Relaxed point defects in Mg5CdS6 (C2/m)

Each is one defect in a periodic cell, named by the atoms that it adds and removes. Nearby atoms may have rearranged, and its site needn't be the most stable one. Unless it was free, the lattice is the bulk crystal's, which may come from another functional.

Mn in place of one Mg atom (Cd4Mg19MnS24, charge -3, atomic moments summing to 3.2 μB), relaxed in r2SCAN:
48
Lattice="-5.3748 5.5714 6.0574 -5.3748 -5.5714 6.0574 7.4962 5.5714 6.0725" pbc="T T T"
Mg -1.072 1.872 3.025
S -3.178 -1.939 4.569
S -0.112 0 4.612
S -3.178 1.946 4.569
S 0.049 3.632 4.576
Mg -2.166 0.004 6.056
Mg -5.371 1.838 6.052
Mg 1.062 1.825 6.058
Mg -2.161 3.752 6.057
Mg 4.285 3.754 6.062
S -4.356 -3.644 7.542
S -1.149 -1.932 7.538
S -4.213 0.001 7.513
S -1.146 1.937 7.541
S -4.357 3.649 7.54
S 2.072 3.628 7.547
S -0.989 5.574 7.507
S 5.442 5.574 7.531
Mg -3.237 -1.88 9.087
Cd -6.459 0.001 9.09
Cd -0.021 0.002 9.081
Mg -3.236 1.882 9.086
Mg 3.199 1.872 9.096
Mg -6.449 3.701 9.08
Mg -0.016 3.694 9.09
Cd -3.231 5.572 9.097
Cd 3.207 5.574 9.084
Mg -0.015 7.453 9.088
S -8.692 0 10.647
S -5.324 1.945 10.634
S 1.104 1.926 10.639
S -2.106 3.635 10.635
S -2.104 7.508 10.638
S 1.103 9.217 10.637
S -2.265 0.001 10.664
S 0.959 5.572 10.666
Mg -4.311 0.001 12.118
Mg -7.539 1.823 12.112
Mg -1.092 1.82 12.118
Mg 2.125 3.735 12.124
Mg -4.313 3.75 12.12
Mg -1.089 5.571 12.122
S -3.302 1.943 13.603
S -0.075 3.628 13.605
S -3.142 5.575 13.567
S -0.076 7.516 13.604
Mg -2.179 3.703 15.15
Mn -3.252 5.57 18.182

Mn in place of one Mg atom (Cd4Mg19MnS24, charge -2, atomic moments summing to 3.1 μB), loosely relaxed in r2SCAN:
48
Lattice="-5.3748 5.5714 6.0574 -5.3748 -5.5714 6.0574 7.4962 5.5714 6.0725" pbc="T T T"
Mn 0.154 -0.002 1.817
Mg -1.146 2.008 3.071
S -3.224 -1.902 4.533
S -3.224 1.902 4.532
S -0.135 0 4.571
S 0.018 3.68 4.579
Mg -2.177 0.001 6.043
Mg 1.039 1.83 6.028
Mg 4.354 3.747 6.028
Mg -2.221 3.758 6.056
S -4.298 -3.476 7.511
S -1.104 -1.88 7.526
S -4.269 0 7.514
S -1.102 1.88 7.527
S -4.295 3.476 7.51
S 2.118 3.668 7.516
S -0.958 5.572 7.496
S 5.295 5.574 7.5
Mg 0.009 3.68 9.045
Mg 0.009 7.465 9.044
Mg -3.234 -1.851 9.069
Cd -6.482 0.001 9.092
Cd 0.035 -0.001 9.134
Mg 3.16 1.831 9.129
Mg -3.233 1.851 9.068
Mg -6.521 3.565 9.131
Cd 3.212 5.571 9.058
Cd -2.996 5.571 9.184
S 1.034 1.977 10.524
S 1.035 9.166 10.525
S -8.612 0.001 10.586
S -2.232 0.001 10.605
S -5.355 1.892 10.636
S 0.985 5.573 10.634
S -2.124 3.633 10.651
S -2.123 7.511 10.651
Mg -4.269 0.001 12.109
Mg -7.597 1.813 12.113
Mg -1.021 1.827 12.085
Mg -4.336 3.742 12.087
Mg 2.076 3.707 12.08
Mg -1.088 5.573 12.124
Mg 2.078 7.436 12.08
S -3.193 5.573 13.547
S -3.254 1.903 13.576
S -0.081 3.68 13.6
S -0.08 7.466 13.6
Mg -2.216 3.742 15.187

Mn in place of one Mg atom (Cd4Mg19MnS24, atomic moments summing to 4.6 μB), loosely relaxed in r2SCAN:
48
Lattice="-5.3748 5.5714 6.0574 -5.3748 -5.5714 6.0574 7.4962 5.5714 6.0725" pbc="T T T"
Mg -1.076 1.874 3.028
S -3.201 -1.896 4.558
S -0.06 0 4.581
S -3.2 1.899 4.558
S 0.019 3.678 4.559
Mg -2.151 0.001 6.056
Mg 1.061 1.846 6.059
Mg -2.158 3.729 6.055
Mg 4.281 3.728 6.065
S -4.239 0.002 7.527
S -1.04 5.574 7.519
S 5.395 5.573 7.549
S -4.326 -3.658 7.557
S -1.114 -1.898 7.558
S -1.114 1.901 7.558
S -4.326 3.66 7.558
S 2.103 3.678 7.56
Mg -3.23 -1.856 9.094
Cd -6.445 0.002 9.076
Cd -0.02 0.001 9.09
Mg -3.229 1.859 9.095
Mg 3.2 1.875 9.091
Mg -6.452 3.7 9.085
Mg -0.023 3.716 9.082
Cd -3.233 5.573 9.086
Cd 3.192 5.573 9.101
Mg -0.022 7.43 9.082
S -8.649 0.001 10.628
S -5.355 1.897 10.617
S 1.075 1.914 10.619
S -2.138 3.674 10.619
S 0.987 5.572 10.65
S -2.138 7.473 10.619
S 1.074 9.232 10.619
S -2.212 0.001 10.658
Mg -4.314 0.002 12.117
Mn 2.121 0.001 12.124
Mg -7.533 1.846 12.111
Mg -1.094 1.846 12.121
Mg -4.313 3.728 12.117
Mg 2.122 3.741 12.124
Mg -1.101 5.573 12.121
Mg 2.122 7.405 12.124
S -3.271 1.897 13.618
S -0.051 3.675 13.618
S -3.192 5.574 13.595
S -0.051 7.471 13.619
Mg -2.176 3.7 15.149

Mn in place of one Mg atom (Cd4Mg19MnS24, charge +2, atomic moments summing to 3 μB), loosely relaxed in r2SCAN:
48
Lattice="-5.3748 5.5714 6.0574 -5.3748 -5.5714 6.0574 7.4962 5.5714 6.0725" pbc="T T T"
Mg -1.082 1.871 3.047
S -3.207 -1.884 4.54
S -3.209 1.886 4.541
S 0.027 3.68 4.519
S -0.041 0 4.584
Mg -2.147 0.001 6.039
Mg -2.15 3.714 6.026
Mg -5.372 -1.807 6.054
Mg 1.061 1.848 6.056
Mg 4.277 3.714 6.096
S -4.406 -3.82 7.425
S -4.407 3.821 7.425
S -4.209 0.004 7.537
S -1.071 5.573 7.464
S 5.518 5.575 7.477
S -1.133 -1.919 7.578
S -1.132 1.92 7.576
S 2.095 3.675 7.601
Cd -6.401 0.002 9.041
Mg -0.078 3.791 9.013
Mg -0.077 7.354 9.014
Cd -0.036 0.001 9.052
Mg 3.205 1.867 9.076
Mg -6.457 3.705 9.101
Cd -3.212 5.573 9.125
Cd 3.149 5.572 9.136
Mg -3.174 -1.779 9.165
Mg -3.172 1.781 9.168
S -5.349 1.897 10.575
S -2.12 3.652 10.604
S 0.959 5.572 10.643
S -2.119 7.497 10.6
S -8.765 0 10.698
S -2.184 -0.001 10.711
S 1.15 1.763 10.744
S 1.147 9.384 10.743
Mg -4.314 0.002 12.122
Mn 2.12 0.002 12.118
Mg -7.526 1.86 12.083
Mg -4.314 3.726 12.116
Mg -1.105 5.574 12.136
Mg 2.121 7.383 12.125
Mg -1.101 1.86 12.152
S -0.045 3.689 13.635
S -3.212 5.574 13.588
S -0.045 7.456 13.637
S -3.278 1.899 13.659
Mg -2.171 3.707 15.133

Mn in place of one Mg atom (Cd4Mg19MnS24, charge +2, atomic moments summing to 3.1 μB), relaxed in HSE06:
48
Lattice="-5.3748 5.5714 6.0574 -5.3748 -5.5714 6.0574 7.4962 5.5714 6.0725" pbc="T T T"
Mg -1.081 1.865 3.043
S -3.206 -1.887 4.537
S -3.207 1.889 4.537
S 0.026 3.666 4.524
S -0.043 0.001 4.589
Mg -2.149 0.001 6.037
Mg -2.154 3.717 6.024
Mg 1.061 1.838 6.059
Mg 4.277 3.719 6.095
S -4.399 -3.813 7.431
S -4.402 3.815 7.431
S -4.218 0.003 7.528
S -1.066 5.573 7.47
S 5.515 5.575 7.475
S -1.134 -1.926 7.575
S -1.132 1.928 7.572
S 2.097 3.665 7.595
Cd -6.401 0.002 9.046
Cd -0.034 0.002 9.045
Mg -0.073 3.788 9.018
Mg -0.072 7.357 9.018
Mg 3.204 1.864 9.077
Mg -6.456 3.71 9.1
Cd -3.217 5.573 9.13
Cd 3.148 5.572 9.13
Mg -3.178 -1.78 9.16
Mg -3.177 1.783 9.161
S -5.349 1.909 10.581
S -2.121 3.646 10.605
S 0.966 5.572 10.65
S -2.12 7.501 10.602
S -8.767 0 10.7
S -2.186 0.002 10.706
S 1.148 1.762 10.743
S 1.144 9.384 10.742
Mg -4.313 0.002 12.119
Mn 2.121 0.001 12.123
Mg -7.529 1.856 12.082
Mg -4.314 3.736 12.117
Mg 2.123 3.756 12.126
Mg -1.103 5.573 12.14
Mg 2.121 7.39 12.124
Mg -1.098 1.857 12.152
S -0.046 3.684 13.638
S -3.209 5.573 13.586
S -0.047 7.463 13.639
S -3.278 1.909 13.653
Mg -2.171 3.71 15.134

Mn in place of one Mg atom (Cd4Mg19MnS24, charge +1, atomic moments summing to 3.9 μB), relaxed in HSE06:
48
Lattice="-5.3748 5.5714 6.0574 -5.3748 -5.5714 6.0574 7.4962 5.5714 6.0725" pbc="T T T"
Mg -1.064 1.878 3.035
S -3.197 -1.885 4.531
S -3.199 1.887 4.531
S -0.002 3.684 4.55
S -0.051 0.001 4.578
Mg -2.14 0.001 6.043
Mg -5.373 1.826 6.055
Mg 1.061 1.841 6.06
Mg -2.157 3.715 6.067
Mg 4.276 3.719 6.055
S -4.347 -3.701 7.509
S -4.225 -0.005 7.515
S -4.337 3.678 7.527
S -1.043 5.57 7.518
S 5.532 5.574 7.452
S -1.107 -1.912 7.559
S -1.105 1.912 7.553
S 2.125 3.689 7.564
Cd -6.402 0.002 9.046
Mg -3.217 -1.842 9.104
Cd -0.026 0.005 9.082
Mg -3.218 1.851 9.1
Mg 3.182 1.881 9.084
Mg -6.434 3.693 9.093
Mg -0.034 3.723 9.077
Cd -3.226 5.569 9.094
Cd 3.15 5.572 9.13
Mg -0.035 7.417 9.072
S -5.377 1.885 10.613
S 1.085 1.897 10.649
S -2.148 3.663 10.623
S -2.145 7.486 10.617
S -8.784 0 10.724
S -2.209 0.004 10.658
S 0.973 5.58 10.662
S 1.095 9.275 10.667
Mg -4.313 0.001 12.117
Mn 2.122 0.002 12.124
Mg -7.528 1.855 12.122
Mg -1.095 1.86 12.109
Mg -4.314 3.734 12.117
Mg 2.12 3.748 12.121
Mg -1.112 5.573 12.133
S -3.251 1.89 13.627
S -0.053 3.687 13.646
S -3.201 5.573 13.598
S -0.055 7.46 13.646
Mg -2.188 3.696 15.141

Mn in place of one Mg atom (Cd4Mg19MnS24, atomic moments summing to 4.6 μB), relaxed in HSE06:
48
Lattice="-5.3748 5.5714 6.0574 -5.3748 -5.5714 6.0574 7.4962 5.5714 6.0725" pbc="T T T"
Mg -1.077 1.869 3.026
S -3.202 -1.903 4.558
S -0.063 0.001 4.588
S -3.201 1.906 4.558
S 0.017 3.671 4.561
Mg -2.158 0.001 6.057
Mg 1.061 1.843 6.059
Mg -2.157 3.733 6.056
Mg 4.28 3.732 6.063
S -4.252 0.002 7.525
S -1.036 5.573 7.525
S 5.399 5.573 7.539
S -4.328 -3.662 7.554
S -1.112 -1.902 7.555
S -1.112 1.905 7.554
S -4.328 3.664 7.554
S 2.105 3.67 7.558
Mg -3.234 -1.86 9.089
Cd -6.451 0.002 9.081
Cd -0.017 0.002 9.089
Mg -3.233 1.863 9.09
Mg 3.201 1.869 9.093
Mg -6.453 3.705 9.084
Mg -0.019 3.712 9.087
Cd -3.235 5.573 9.087
Cd 3.199 5.573 9.095
Mg -0.018 7.434 9.087
S -8.651 0.001 10.637
S -5.357 1.904 10.619
S 1.076 1.91 10.622
S -2.14 3.67 10.622
S -2.14 7.476 10.622
S 1.075 9.236 10.622
S -2.216 0.001 10.652
S 1 5.572 10.652
Mg -4.314 0.002 12.117
Mn 2.122 0.002 12.124
Mg -7.532 1.842 12.113
Mg -1.095 1.842 12.12
Mg -4.313 3.731 12.117
Mg 2.122 3.734 12.125
Mg -1.094 5.573 12.12
Mg 2.122 7.411 12.124
S -3.269 1.904 13.616
S -0.051 3.668 13.618
S -3.189 5.574 13.588
S -0.051 7.477 13.618
Mg -2.175 3.706 15.15

Mn in place of one Mg atom (Cd4Mg19MnS24, charge +3, atomic moments summing to 2.4 μB), relaxed in HSE06:
48
Lattice="-5.3748 5.5714 6.0574 -5.3748 -5.5714 6.0574 7.4962 5.5714 6.0725" pbc="T T T"
Mg -1.087 1.872 3.034
S -3.205 -1.877 4.53
S -3.205 1.879 4.53
S 0.033 3.666 4.522
S -0.031 0.001 4.571
Mg -2.155 0.002 6.021
Mg -2.143 3.717 6.023
Mg 1.061 1.837 6.059
Mg 4.266 3.72 6.096
S -4.4 -3.803 7.415
S -4.401 3.806 7.416
S -4.214 0.003 7.524
S -1.078 5.573 7.477
S 5.515 5.575 7.467
S -1.128 -1.926 7.57
S -1.126 1.928 7.567
S 2.089 3.666 7.599
Cd -0.038 0.001 9.041
Mg -0.079 3.802 9.023
Mg -0.077 7.341 9.023
Cd -6.392 0.002 9.051
Mg 3.211 1.871 9.085
Mg -6.463 3.704 9.092
Cd -3.213 5.574 9.135
Cd 3.139 5.572 9.125
Mg -3.174 -1.767 9.154
Mg -3.171 1.77 9.156
S -5.341 1.908 10.578
S -2.127 3.647 10.609
S -2.125 7.501 10.607
S -8.768 0 10.709
S -2.175 0.001 10.698
S 0.963 5.572 10.654
S 1.148 1.77 10.759
S 1.146 9.377 10.76
Mg -4.313 0.001 12.118
Mn 2.121 0.002 12.124
Mg -7.519 1.855 12.08
Mg -4.313 3.737 12.118
Mg 2.123 3.776 12.125
Mg 2.123 7.37 12.125
Mg -1.11 1.857 12.153
Mg -1.098 5.573 12.156
S -0.048 3.694 13.645
S -3.221 5.574 13.606
S -0.048 7.453 13.645
S -3.285 1.909 13.655
Mg -2.164 3.702 15.142

Mn in place of one Mg atom (Cd4Mg19MnS24, charge -1, atomic moments summing to 4.3 μB), relaxed in HSE06:
48
Lattice="-5.3748 5.5714 6.0574 -5.3748 -5.5714 6.0574 7.4962 5.5714 6.0725" pbc="T T T"
Mg -1.077 1.87 3.025
S -3.2 -1.91 4.561
S -0.074 -0.002 4.592
S -3.199 1.914 4.556
S 0.026 3.663 4.56
Mg -2.158 0.002 6.057
Mg 1.061 1.842 6.057
Mg -2.158 3.737 6.057
Mg 4.28 3.739 6.064
S -4.337 -3.655 7.546
S -4.242 0.001 7.522
S -1.114 1.914 7.548
S -1.019 5.572 7.526
S 5.409 5.575 7.537
S -1.119 -1.913 7.551
S -4.339 3.657 7.553
S 2.094 3.663 7.559
Mg -3.232 -1.864 9.087
Cd -6.451 0.004 9.076
Cd -0.018 0 9.083
Mg -3.231 1.866 9.087
Mg 3.201 1.872 9.093
Mg -6.454 3.702 9.084
Mg -0.022 3.708 9.089
Cd -3.234 5.574 9.093
Cd 3.199 5.571 9.1
Mg -0.02 7.439 9.09
S -8.661 -0.001 10.64
S -5.346 1.912 10.618
S 1.086 1.918 10.623
S -2.138 3.66 10.628
S -2.133 7.488 10.625
S 1.084 9.23 10.63
S -2.233 0.003 10.651
S 0.989 5.573 10.655
Mg -4.313 0.001 12.117
Mn 2.122 0.002 12.124
Mg -7.532 1.835 12.113
Mg -1.094 1.838 12.12
Mg -4.313 3.732 12.119
Mg 2.121 3.736 12.124
Mg -1.095 5.572 12.119
Mg 2.122 7.41 12.124
S -3.278 1.911 13.616
S -0.052 3.661 13.62
S -3.178 5.577 13.584
S -0.052 7.484 13.615
Mg -2.175 3.704 15.151

Mn in place of one Mg atom (Cd4Mg19MnS24, charge -3, atomic moments summing to 3.3 μB), relaxed in HSE06:
48
Lattice="-5.3748 5.5714 6.0574 -5.3748 -5.5714 6.0574 7.4962 5.5714 6.0725" pbc="T T T"
Mg -1.073 1.877 3.027
S -3.176 -1.938 4.569
S -0.11 0 4.606
S -3.176 1.945 4.569
S 0.048 3.635 4.576
Mg -5.371 -1.827 6.052
Mg -2.16 0.004 6.055
Mg 1.062 1.824 6.058
Mg -2.157 3.749 6.058
Mg 4.282 3.752 6.061
S -4.357 -3.637 7.542
S -1.145 -1.931 7.541
S -4.204 0.002 7.513
S -1.143 1.935 7.544
S -4.358 3.643 7.539
S 2.072 3.63 7.547
S -0.992 5.575 7.509
S 5.438 5.575 7.532
Mg -3.236 -1.879 9.088
Cd -6.451 0.001 9.082
Cd -0.02 0.002 9.082
Mg -3.234 1.881 9.088
Mg 3.2 1.877 9.094
Mg -6.451 3.697 9.082
Mg -0.019 3.696 9.088
Cd -3.232 5.572 9.095
Cd 3.2 5.574 9.091
Mg -0.017 7.452 9.087
S -8.687 0 10.645
S -5.324 1.942 10.633
S 1.104 1.934 10.639
S -2.11 3.638 10.632
S -2.108 7.506 10.635
S 1.104 9.21 10.637
S -2.262 0 10.662
S 0.95 5.571 10.667
Mg -4.311 0.001 12.118
Mn 2.123 0.001 12.122
Mg -7.536 1.825 12.113
Mg -1.096 1.823 12.117
Mg -4.313 3.751 12.12
Mg -1.095 5.571 12.124
Mg 2.125 7.401 12.124
S -3.302 1.941 13.603
S -0.077 3.629 13.605
S -3.145 5.575 13.573
S -0.078 7.514 13.605
Mg -2.178 3.698 15.148

Mn in place of one Mg atom (Cd4Mg19MnS24, charge -2, atomic moments summing to 3.3 μB), relaxed in HSE06:
48
Lattice="-5.3748 5.5714 6.0574 -5.3748 -5.5714 6.0574 7.4962 5.5714 6.0725" pbc="T T T"
Mn 0.163 -0.003 1.776
Mg -1.155 2.016 3.08
S -3.23 -1.91 4.536
S -3.229 1.911 4.535
S -0.135 0 4.561
S 0.018 3.678 4.582
Mg -2.179 0.001 6.041
Mg 1.037 1.827 6.028
Mg 4.353 3.753 6.033
Mg -2.218 3.76 6.059
S -4.301 -3.463 7.507
S -1.102 -1.88 7.524
S -4.269 0 7.513
S -1.1 1.88 7.525
S -4.296 3.463 7.506
S 2.117 3.661 7.516
S -0.956 5.572 7.494
S 5.299 5.576 7.489
Mg 0.009 3.678 9.041
Mg 0.009 7.466 9.04
Mg -3.233 -1.844 9.069
Cd -6.481 0.001 9.093
Cd 0.034 0 9.139
Mg -3.232 1.844 9.069
Mg 3.159 1.83 9.13
Mg -6.53 3.557 9.139
Cd 3.214 5.571 9.058
Cd -2.975 5.572 9.193
S 1.034 1.983 10.528
S 1.034 9.16 10.528
S -8.603 0 10.583
S -2.242 0.001 10.608
S -5.356 1.895 10.64
S 0.992 5.572 10.632
S -2.122 3.62 10.658
S -2.121 7.524 10.658
Mg -4.269 0 12.115
Mg -7.595 1.812 12.117
Mg -1.023 1.821 12.089
Mg -4.338 3.745 12.087
Mg 2.073 3.717 12.081
Mg -1.087 5.572 12.123
Mg 2.074 7.426 12.081
S -3.193 5.573 13.544
S -3.257 1.911 13.574
S -0.083 3.677 13.6
S -0.082 7.468 13.6
Mg -2.217 3.743 15.187
